Relaxed surfaces of C5Ti3Sc3 (Cm)

Miller indices refer to the conventional cell with roughly a = 5.5 Å, b = 9.5 Å, c = 5.5 Å, beta = 109.6°. A slab's termination, or an adsorbate's site, needn't be the most stable one. Unless it was free, the lattice is the bulk crystal's, which may come from another functional.

A (131) slab (25 C, 15 Sc and 15 Ti atoms, net moment 3.6 μB), relaxed in PBEsol with the first 11 atoms held:
55
Lattice="7.0871 0 0 2.865 8.5145 0 0 0 24.1123" pbc="T T F"
Ti 1.473 4.276 11.928
C 3.462 3.506 12.048
C 9.152 6.34 12.036
Ti 2.675 1.507 12.145
Sc 5.725 2.933 12.126
Ti 7.067 6.907 12.13
C 5.077 7.842 12.144
Sc 2.911 8.471 12.083
C 0.767 2.179 12.184
C 6.468 4.998 12.171
Sc 4.236 5.66 12.17
Sc 2.949 1.366 7.609
C 6.253 4.908 7.619
Ti 4.301 5.69 7.646
Sc 7.083 7.073 7.618
C 4.866 7.757 7.607
C 5.101 0.79 7.674
C 3.592 3.605 7.729
Sc 1.505 4.381 7.681
Ti 5.482 2.956 7.79
C 2.247 6.397 7.758
Ti 2.836 8.285 7.792
Ti 4.987 0.715 9.688
C 5.584 2.807 9.816
Sc 6.44 4.944 9.85
C 9.865 8.458 9.822
C 2.907 1.447 9.899
Sc 7.764 2.109 9.922
Ti 3.492 3.37 9.902
C 1.514 4.291 9.899
Ti 9.071 6.457 9.924
C 7.168 7.148 9.943
Sc 5.048 7.888 9.878
Ti 5.033 7.826 14.147
C 2.76 1.376 14.292
Sc 3.59 3.502 14.299
C 7.024 7.059 14.308
C 0.068 0.038 14.419
Sc 4.908 0.699 14.378
Ti 0.667 1.971 14.372
C 5.782 2.886 14.377
Ti 6.263 5.045 14.393
C 4.327 5.716 14.421
Sc 2.18 6.463 14.364
Ti 5.72 2.861 16.398
Ti 6.906 0.103 16.487
C 7.731 2.071 16.515
C 6.315 4.959 16.511
Ti 4.209 5.484 16.464
C 5.025 0.753 16.601
Sc 2.88 1.556 16.554
C 3.604 3.602 16.571
C 2.305 6.454 16.636
Sc 7.232 7.049 16.561
Sc 8.493 4.251 16.802

A (10-1) slab (25 C, 15 Sc and 15 Ti atoms, net moment 2.4 μB), relaxed in PBEsol with the first 11 atoms held:
55
Lattice="6.3377 0 0 0 9.492 0 0 0 24.1807" pbc="T T F"
Sc 0.017 0 11.942
C 1.656 1.554 11.983
Ti 3.059 3.011 12.015
C 1.665 4.746 11.994
Ti 3.059 6.481 12.015
C 1.656 7.938 11.983
C 4.652 1.59 12.116
Sc 0.017 3.102 12.073
Sc 0.017 6.39 12.073
C 4.652 7.902 12.116
Ti 3.191 0 12.239
Sc 3.175 0 7.345
C 4.929 4.746 7.484
C 4.818 1.546 7.571
C 1.495 1.625 7.634
Sc 3.238 3.068 7.592
Sc 3.238 6.424 7.592
C 1.495 7.867 7.634
C 4.818 7.946 7.571
Ti 6.212 2.993 7.663
Ti 6.212 6.499 7.663
Ti 0.027 0 7.755
C 0.071 3.177 9.726
Sc 4.757 4.746 9.691
C 0.071 6.315 9.726
C 0.102 0 9.757
Sc 4.753 1.614 9.849
Ti 1.49 1.712 9.762
Ti 1.49 7.78 9.762
Sc 4.753 7.878 9.849
C 3.074 3.169 9.852
C 3.074 6.323 9.852
Ti 1.616 4.746 10.008
C 3.25 0 14.237
Ti 4.637 1.699 14.244
Sc 1.59 4.746 14.204
Ti 4.637 7.793 14.244
Sc 1.603 1.625 14.312
C 3.232 3.187 14.258
C 6.234 3.151 14.342
C 3.232 6.305 14.258
C 6.234 6.341 14.342
Sc 1.603 7.867 14.312
Ti 4.74 4.746 14.499
C 4.822 1.543 16.413
Ti 6.206 2.976 16.376
Ti 6.206 6.516 16.376
C 4.822 7.949 16.413
Ti 0.015 0 16.528
Sc 3.179 0 16.492
C 1.428 1.605 16.549
Sc 3.226 3.062 16.55
C 4.864 4.746 16.508
Sc 3.226 6.43 16.55
C 1.428 7.887 16.549
